Relaxed crystal structures

LuFeCo2 (R-3m), relaxed in r2SCAN:
{"group": "R-3m", "cell": {"a": 5.04, "c": 23.379}, "sites": [["Lu", "3a", 0, 0, 0], ["Lu", "6c", 0, 0, 0.1419], ["Fe", "3b", 0, 0, 0.5], ["Fe", "6c", 0, 0, 0.334], ["Co", "18h", 0.1652, 0.8348, 0.2509]]}
